Relaxed point defects in HfZnPd2 (Fm-3m)

Each is one defect in a periodic cell, named by the atoms that it adds and removes. Nearby atoms may have rearranged, and its site needn't be the most stable one. Unless it was free, the lattice is the bulk crystal's, which may come from another functional.

One Zn vacancy (Hf16Pd32Zn15), relaxed in r2SCAN:
63
Lattice="-6.3514 6.3514 -6.3514 6.3514 6.3514 -6.3514 6.3514 -6.3514 -6.3514" pbc="T T T"
Pd 1.589 1.589 -14.289
Pd 4.762 1.589 -14.289
Pd 1.589 4.762 -14.289
Pd 4.762 4.762 -14.289
Zn 3.176 0.005 -12.698
Zn 0.005 3.176 -12.698
Hf 3.176 3.176 -12.694
Zn 6.346 3.176 -12.698
Zn 3.176 6.346 -12.698
Pd 1.589 -1.586 -11.114
Pd 4.762 -1.586 -11.114
Pd -1.586 1.589 -11.114
Pd 1.6 1.6 -11.103
Pd 4.751 1.6 -11.103
Pd 7.938 1.589 -11.114
Pd -1.586 4.762 -11.114
Pd 1.6 4.751 -11.103
Pd 4.751 4.751 -11.103
Pd 7.938 4.762 -11.114
Pd 1.589 7.938 -11.114
Pd 4.762 7.938 -11.114
Zn 0.005 0.005 -9.527
Hf 3.176 0.009 -9.527
Zn 6.346 0.005 -9.527
Hf 9.527 0 -9.527
Hf 0.009 3.176 -9.527
Hf 6.342 3.176 -9.527
Zn 0.005 6.346 -9.527
Hf 3.176 6.342 -9.527
Zn 6.346 6.346 -9.527
Hf 0 9.527 -9.527
Pd 1.6 1.6 -7.952
Pd 4.751 1.6 -7.952
Pd 1.6 4.751 -7.952
Pd 4.751 4.751 -7.952
Pd 1.589 -1.586 -7.94
Pd 4.762 -1.586 -7.94
Pd -1.586 1.589 -7.94
Pd 7.938 1.589 -7.94
Pd -1.586 4.762 -7.94
Pd 7.938 4.762 -7.94
Pd 1.589 7.938 -7.94
Pd 4.762 7.938 -7.94
Hf 3.176 -3.176 -6.351
Hf 0 0 -6.351
Zn 3.176 0.005 -6.356
Hf 6.351 0 -6.351
Hf -3.176 3.176 -6.351
Zn 0.005 3.176 -6.356
Hf 3.176 3.176 -6.361
Zn 6.346 3.176 -6.356
Zn 3.176 6.346 -6.356
Hf 0 6.351 -6.351
Pd 1.589 1.589 -4.765
Pd 4.762 1.589 -4.765
Pd 1.589 4.762 -4.765
Pd 4.762 4.762 -4.765
Zn 3.176 -3.176 -3.176
Hf 3.176 0 -3.176
Zn -3.176 3.176 -3.176
Hf 0 3.176 -3.176
Zn 3.176 3.176 -3.176
Hf 0 0 0
